Relaxed structures from a DFT study of acetic acid adsorbed on bare β-Si3N4(0001)

They can include metastable forms and reference structures, such as a clean host or a free molecule. Learned potentials proposed many of the starting structures, and made any amorphous part.

A slab (C2H22N60O2Si45), relaxed in r2SCAN+rVV10 with the first 60 atoms held:
131
Lattice="13.1581 0 0 -6.5791 11.3953 0 0 0 28" pbc="T T F"
H 10.907 0.976 5
H 6.859 1.361 5
H 1.971 1.461 5
H 4.328 4.775 5
H 0.28 5.159 5
H 8.55 5.26 5
H -2.251 8.573 5
H 6.859 8.957 5
H 1.971 9.058 5
H 4.546 1.866 5.36
H -0.657 2.727 5.36
H 9.268 3.005 5.359
H -2.033 5.664 5.36
H 5.922 6.525 5.36
H 2.689 6.803 5.359
H 4.546 9.463 5.36
H -0.657 10.323 5.36
H -3.89 10.602 5.359
N 8.772 0 6.197
Si 10.487 0.212 6.197
Si 7.731 1.379 6.197
Si 1.52 2.207 6.197
N -0.203 2.392 6.197
N 4.609 2.426 6.197
N 8.752 2.779 6.197
N 2.193 3.798 6.197
Si 3.908 4.011 6.197
Si 1.152 5.177 6.197
Si 8.099 6.006 6.197
N -1.97 6.225 6.197
N 6.376 6.191 6.197
N 2.173 6.577 6.197
N -4.386 7.597 6.197
Si -2.672 7.809 6.197
Si 7.731 8.975 6.197
Si 1.52 9.804 6.197
N -0.203 9.989 6.197
N 4.609 10.023 6.197
N -4.406 10.375 6.197
N 4.386 0 7.649
N 10.985 1.02 7.649
N 1.97 1.372 7.649
N 6.782 1.406 7.649
Si 5.059 1.591 7.649
Si -1.152 2.42 7.649
Si 9.251 3.586 7.649
N -2.193 3.799 7.649
N 4.406 4.818 7.649
N 0.203 5.205 7.649
N 8.549 5.171 7.649
Si -1.52 5.389 7.649
Si 5.427 6.218 7.649
Si 2.672 7.384 7.649
N 4.386 7.597 7.649
N -2.173 8.617 7.649
N 1.97 8.969 7.649
N 6.782 9.003 7.649
Si 5.059 9.188 7.649
Si -1.152 10.017 7.649
Si -3.908 11.183 7.649
Si 10.51 0.179 9.074
Si 7.752 1.395 9.057
Si 1.491 2.207 9.073
N -0.236 2.353 9.117
N 4.656 2.421 9.112
N 8.747 2.807 9.116
N 2.193 3.795 9.109
Si 3.922 3.992 9.073
Si 1.169 5.198 9.07
Si 8.064 6 9.114
N -1.919 6.209 9.118
N 6.346 6.157 9.108
N 2.155 6.615 9.108
N -4.376 7.591 9.112
Si -2.654 7.78 9.077
Si 7.754 8.99 9.069
Si 1.484 9.798 9.074
N -0.234 9.963 9.115
N 4.654 10.012 9.116
N -4.42 10.418 9.109
N 2.196 11.392 9.132
N 6.813 1.341 10.527
N 2.031 1.447 10.545
N 4.312 4.842 10.536
N 0.246 5.106 10.546
N -2.248 8.627 10.549
N 6.82 8.917 10.53
N 2.019 9.016 10.539
N 4.381 0.005 10.594
N 10.903 1.019 10.56
Si 5.061 1.586 10.631
Si -1.162 2.398 10.643
Si 9.262 3.66 10.569
N -2.19 3.794 10.63
N 8.57 5.223 10.582
Si -1.482 5.391 10.649
Si 5.436 6.212 10.648
Si 2.686 7.392 10.626
N 4.387 7.59 10.572
Si 5.101 9.151 10.627
Si -1.185 10.005 10.633
Si -3.92 11.201 10.637
Si 7.911 1.312 11.775
Si 1.344 2.361 11.795
Si 3.894 3.793 11.793
Si 1.384 5.265 11.794
Si -2.732 7.561 11.794
Si -5.184 9.028 11.772
Si 1.345 9.89 11.809
Si 3.91 11.327 11.791
N -0.238 2.365 12.046
N 4.671 2.413 12.04
N 8.742 2.715 11.959
N 6.33 6.137 12.03
N -1.873 6.231 12.036
N 2.176 6.633 12.04
N 4.663 9.948 12.048
N -0.232 10.042 12.031
N -4.428 10.421 12.026
Si 7.95 5.989 12.055
N 8.77 7.591 12.232
N 2.208 3.801 12.26
N 2.223 11.336 12.28
H 9.171 2.946 12.861
O 8.604 5.13 13.313
C 8.104 4.5 14.392
H 6.276 5.569 14.482
O 8.533 3.408 14.688
C 7.073 5.256 15.161
H 7.526 6.168 15.556
H 6.69 4.649 15.976

A slab (C2H22N60O2Si45), relaxed in r2SCAN+rVV10 with the first 60 atoms held:
131
Lattice="13.1581 0 0 -6.5791 11.3953 0 0 0 28" pbc="T T F"
H 10.907 0.976 5
H 6.859 1.361 5
H 1.971 1.461 5
H 4.328 4.775 5
H 0.28 5.159 5
H 8.55 5.26 5
H -2.251 8.573 5
H 6.859 8.957 5
H 1.971 9.058 5
H 4.546 1.866 5.36
H -0.657 2.727 5.36
H 9.268 3.005 5.359
H -2.033 5.664 5.36
H 5.922 6.525 5.36
H 2.689 6.803 5.359
H 4.546 9.463 5.36
H -0.657 10.323 5.36
H -3.89 10.602 5.359
N 8.772 0 6.197
Si 10.487 0.212 6.197
Si 7.731 1.379 6.197
Si 1.52 2.207 6.197
N -0.203 2.392 6.197
N 4.609 2.426 6.197
N 8.752 2.779 6.197
N 2.193 3.798 6.197
Si 3.908 4.011 6.197
Si 1.152 5.177 6.197
Si 8.099 6.006 6.197
N -1.97 6.225 6.197
N 6.376 6.191 6.197
N 2.173 6.577 6.197
N -4.386 7.597 6.197
Si -2.672 7.809 6.197
Si 7.731 8.975 6.197
Si 1.52 9.804 6.197
N -0.203 9.989 6.197
N 4.609 10.023 6.197
N -4.406 10.375 6.197
N 4.386 0 7.649
N 10.985 1.02 7.649
N 1.97 1.372 7.649
N 6.782 1.406 7.649
Si 5.059 1.591 7.649
Si -1.152 2.42 7.649
Si 9.251 3.586 7.649
N -2.193 3.799 7.649
N 4.406 4.818 7.649
N 0.203 5.205 7.649
N 8.549 5.171 7.649
Si -1.52 5.389 7.649
Si 5.427 6.218 7.649
Si 2.672 7.384 7.649
N 4.386 7.597 7.649
N -2.173 8.617 7.649
N 1.97 8.969 7.649
N 6.782 9.003 7.649
Si 5.059 9.188 7.649
Si -1.152 10.017 7.649
Si -3.908 11.183 7.649
N 8.766 0.004 9.107
Si 10.496 0.172 9.082
Si 7.747 1.405 9.075
Si 1.51 2.203 9.105
N -0.217 2.382 9.114
N 4.65 2.414 9.114
N 8.741 2.827 9.116
N 2.203 3.794 9.12
Si 3.929 3.985 9.075
Si 1.173 5.194 9.069
Si 8.067 6.011 9.07
N -1.921 6.214 9.118
N 6.346 6.158 9.114
N 2.151 6.62 9.114
N -4.38 7.598 9.117
Si -2.652 7.787 9.076
Si 7.742 8.996 9.071
Si 1.491 9.808 9.072
N -0.234 9.954 9.111
N 4.652 10.011 9.106
N -4.419 10.411 9.11
N 10.91 1.031 10.515
Si -1.228 2.395 10.521
N 4.317 4.842 10.542
N 0.233 5.079 10.546
N 8.611 5.249 10.54
N 6.81 8.912 10.535
N 2.036 9.051 10.538
N 4.386 0.003 10.595
N 6.822 1.338 10.551
N 1.946 1.409 10.583
Si 5.09 1.584 10.638
Si 9.23 3.616 10.641
N -2.19 3.799 10.629
Si -1.488 5.386 10.637
Si 5.398 6.22 10.635
Si 2.67 7.425 10.635
N 4.384 7.608 10.597
N -2.248 8.626 10.555
Si -1.156 10.01 10.642
Si -3.906 11.199 10.615
Si 5.061 9.204 10.652
Si 7.975 1.466 11.799
Si 3.856 3.794 11.792
Si 1.4 5.257 11.763
Si 7.905 6.142 11.794
Si -2.707 7.566 11.794
Si 7.935 9.031 11.785
Si 1.382 10.011 11.777
Si 10.586 0.133 11.969
N -0.254 2.255 12.044
N 4.627 2.413 12.022
N 8.719 2.865 12.045
N -1.921 6.193 12.048
N 6.327 6.175 12.04
N 2.169 6.63 12.028
N -0.204 9.998 12.023
N 4.71 10.068 12.019
N -4.375 10.373 12.024
Si 1.555 2.161 12.08
N 2.175 3.804 12.248
N 8.818 0.033 12.253
N 8.772 7.58 12.263
H 2.122 0.348 13.15
O 11.156 1.241 13.163
C -0.906 1.926 13.161
O 1.936 1.296 13.373
C -0.478 2.367 14.511
H 0.407 2.994 14.496
H -1.322 2.918 14.933
H -0.301 1.497 15.144

A slab (C2H22N60O2Si45), relaxed in r2SCAN+rVV10 with the first 60 atoms held:
131
Lattice="13.1581 0 0 -6.5791 11.3953 0 0 0 28" pbc="T T F"
H 10.907 0.976 5
H 6.859 1.361 5
H 1.971 1.461 5
H 4.328 4.775 5
H 0.28 5.159 5
H 8.55 5.26 5
H -2.251 8.573 5
H 6.859 8.957 5
H 1.971 9.058 5
H 4.546 1.866 5.36
H -0.657 2.727 5.36
H 9.268 3.005 5.359
H -2.033 5.664 5.36
H 5.922 6.525 5.36
H 2.689 6.803 5.359
H 4.546 9.463 5.36
H -0.657 10.323 5.36
H -3.89 10.602 5.359
N 8.772 0 6.197
Si 10.487 0.212 6.197
Si 7.731 1.379 6.197
Si 1.52 2.207 6.197
N -0.203 2.392 6.197
N 4.609 2.426 6.197
N 8.752 2.779 6.197
N 2.193 3.798 6.197
Si 3.908 4.011 6.197
Si 1.152 5.177 6.197
Si 8.099 6.006 6.197
N -1.97 6.225 6.197
N 6.376 6.191 6.197
N 2.173 6.577 6.197
N -4.386 7.597 6.197
Si -2.672 7.809 6.197
Si 7.731 8.975 6.197
Si 1.52 9.804 6.197
N -0.203 9.989 6.197
N 4.609 10.023 6.197
N -4.406 10.375 6.197
N 4.386 0 7.649
N 10.985 1.02 7.649
N 1.97 1.372 7.649
N 6.782 1.406 7.649
Si 5.059 1.591 7.649
Si -1.152 2.42 7.649
Si 9.251 3.586 7.649
N -2.193 3.799 7.649
N 4.406 4.818 7.649
N 0.203 5.205 7.649
N 8.549 5.171 7.649
Si -1.52 5.389 7.649
Si 5.427 6.218 7.649
Si 2.672 7.384 7.649
N 4.386 7.597 7.649
N -2.173 8.617 7.649
N 1.97 8.969 7.649
N 6.782 9.003 7.649
Si 5.059 9.188 7.649
Si -1.152 10.017 7.649
Si -3.908 11.183 7.649
Si 10.499 0.193 9.071
Si 7.751 1.404 9.07
Si 1.48 2.219 9.082
N -0.236 2.361 9.106
N 4.657 2.412 9.116
N 8.739 2.82 9.114
N 2.199 3.802 9.106
Si 3.923 3.984 9.076
Si 1.169 5.2 9.072
Si 8.065 6 9.075
N -1.921 6.223 9.114
N 6.344 6.161 9.114
N 2.158 6.621 9.111
N 8.763 7.59 9.12
Si -2.667 7.782 9.069
Si 7.731 8.987 9.106
Si 1.49 9.798 9.076
N -0.237 9.952 9.118
N 4.646 10.017 9.11
N -4.408 10.393 9.114
N 2.191 11.39 9.117
N 10.892 1.042 10.535
N 6.819 1.314 10.54
N 2.017 1.432 10.515
N 0.241 5.106 10.538
N 8.614 5.236 10.542
N -2.297 8.654 10.545
Si -3.891 11.261 10.52
Si 5.096 1.593 10.641
Si 9.266 3.61 10.635
N -2.182 3.794 10.597
N 4.326 4.818 10.551
Si -1.484 5.37 10.635
Si 5.406 6.195 10.638
Si 2.667 7.391 10.642
N 4.389 7.596 10.595
N 2.015 9.029 10.554
N 6.827 9.005 10.583
Si 5.073 9.178 10.616
Si -1.17 9.991 10.637
N -2.194 11.392 10.629
Si -1.138 2.41 10.652
Si 10.433 0.008 11.786
Si 7.946 1.478 11.794
Si 3.861 3.756 11.8
Si 1.4 5.193 11.777
Si 7.936 6.159 11.792
Si -2.727 7.554 11.762
Si 1.327 9.957 11.794
Si 1.4 2.161 11.969
N -0.215 2.282 12.019
N 4.7 2.411 12.045
N 8.763 2.829 12.04
N -1.921 6.202 12.028
N 6.355 6.183 12.022
N 2.182 6.573 12.023
N -0.255 9.963 12.048
N 4.593 9.998 12.025
N -4.498 10.488 12.043
Si 7.674 8.969 12.08
N -4.372 7.61 12.247
N 8.758 0.009 12.263
N 2.198 3.741 12.253
O 2.075 1.112 13.163
H 5.821 9.385 13.152
C -4.454 11.217 13.16
O 6.736 9.071 13.375
H -4.192 9.545 14.497
C -4.272 10.626 14.509
H -3.353 11.066 14.908
H -5.092 10.93 15.16

A slab (H18N60Si45), relaxed in r2SCAN+rVV10 with the first 60 atoms held:
123
Lattice="13.1581 0 0 -6.5791 11.3953 0 0 0 24" pbc="T T F"
H 10.907 0.976 5
H 6.859 1.361 5
H 1.971 1.461 5
H 4.328 4.775 5
H 0.28 5.159 5
H 8.55 5.26 5
H -2.251 8.573 5
H 6.859 8.957 5
H 1.971 9.058 5
H 4.546 1.866 5.36
H -0.657 2.727 5.36
H 9.268 3.005 5.359
H -2.033 5.664 5.36
H 5.922 6.525 5.36
H 2.689 6.803 5.359
H 4.546 9.463 5.36
H -0.657 10.323 5.36
H -3.89 10.602 5.359
N 8.772 0 6.197
Si 10.487 0.212 6.197
Si 7.731 1.379 6.197
Si 1.52 2.207 6.197
N -0.203 2.392 6.197
N 4.609 2.426 6.197
N 8.752 2.779 6.197
N 2.193 3.798 6.197
Si 3.908 4.011 6.197
Si 1.152 5.177 6.197
Si 8.099 6.006 6.197
N -1.97 6.225 6.197
N 6.376 6.191 6.197
N 2.173 6.577 6.197
N -4.386 7.597 6.197
Si -2.672 7.809 6.197
Si 7.731 8.975 6.197
Si 1.52 9.804 6.197
N -0.203 9.989 6.197
N 4.609 10.023 6.197
N -4.406 10.375 6.197
N 4.386 0 7.649
N 10.985 1.02 7.649
N 1.97 1.372 7.649
N 6.782 1.406 7.649
Si 5.059 1.591 7.649
Si -1.152 2.42 7.649
Si 9.251 3.586 7.649
N -2.193 3.799 7.649
N 4.406 4.818 7.649
N 0.203 5.205 7.649
N 8.549 5.171 7.649
Si -1.52 5.389 7.649
Si 5.427 6.218 7.649
Si 2.672 7.384 7.649
N 4.386 7.597 7.649
N -2.173 8.617 7.649
N 1.97 8.969 7.649
N 6.782 9.003 7.649
Si 5.059 9.188 7.649
Si -1.152 10.017 7.649
Si -3.908 11.183 7.649
N 8.772 0 9.116
Si 10.502 0.184 9.073
Si 7.747 1.406 9.073
Si 1.487 2.208 9.073
N -0.235 2.356 9.114
N 4.656 2.417 9.114
N 8.737 2.824 9.114
N 2.193 3.799 9.116
Si 3.923 3.982 9.073
Si 1.168 5.205 9.073
Si 8.066 6.006 9.073
N -1.923 6.216 9.114
N 6.344 6.154 9.114
N 2.158 6.622 9.114
N -4.386 7.597 9.116
Si -2.656 7.781 9.073
Si 7.747 9.003 9.073
Si 1.487 9.805 9.073
N -0.235 9.953 9.114
N 4.656 10.014 9.114
N -4.422 10.421 9.114
N 10.898 1.029 10.548
N 6.818 1.326 10.547
N 2.021 1.443 10.547
N 4.318 4.827 10.548
N 0.239 5.125 10.548
N 8.6 5.242 10.548
N -2.261 8.626 10.547
N 6.818 8.923 10.548
N 2.021 9.04 10.547
N 4.386 0 10.588
Si 5.085 1.577 10.637
Si -1.177 2.405 10.637
Si 9.25 3.615 10.637
N -2.193 3.799 10.588
Si -1.495 5.376 10.637
Si 5.403 6.203 10.637
Si 2.671 7.413 10.637
N 4.386 7.597 10.588
Si 5.084 9.174 10.637
Si -1.177 10.002 10.637
Si -3.908 11.212 10.637
Si 7.958 1.468 11.795
Si 1.328 2.359 11.795
Si 3.872 3.769 11.795
Si 1.379 5.267 11.795
Si 7.907 6.158 11.795
Si -2.708 7.567 11.795
Si -5.2 9.065 11.795
Si 1.328 9.956 11.795
Si 3.871 11.366 11.795
N -0.251 2.376 12.041
N 4.648 2.393 12.04
N 8.762 2.828 12.04
N -1.932 6.191 12.04
N 6.327 6.174 12.041
N 2.184 6.626 12.04
N -0.252 9.972 12.041
N 4.647 9.989 12.04
N -4.396 10.425 12.041
N 8.772 0 12.26
N 2.193 3.798 12.26
N -4.386 7.597 12.26
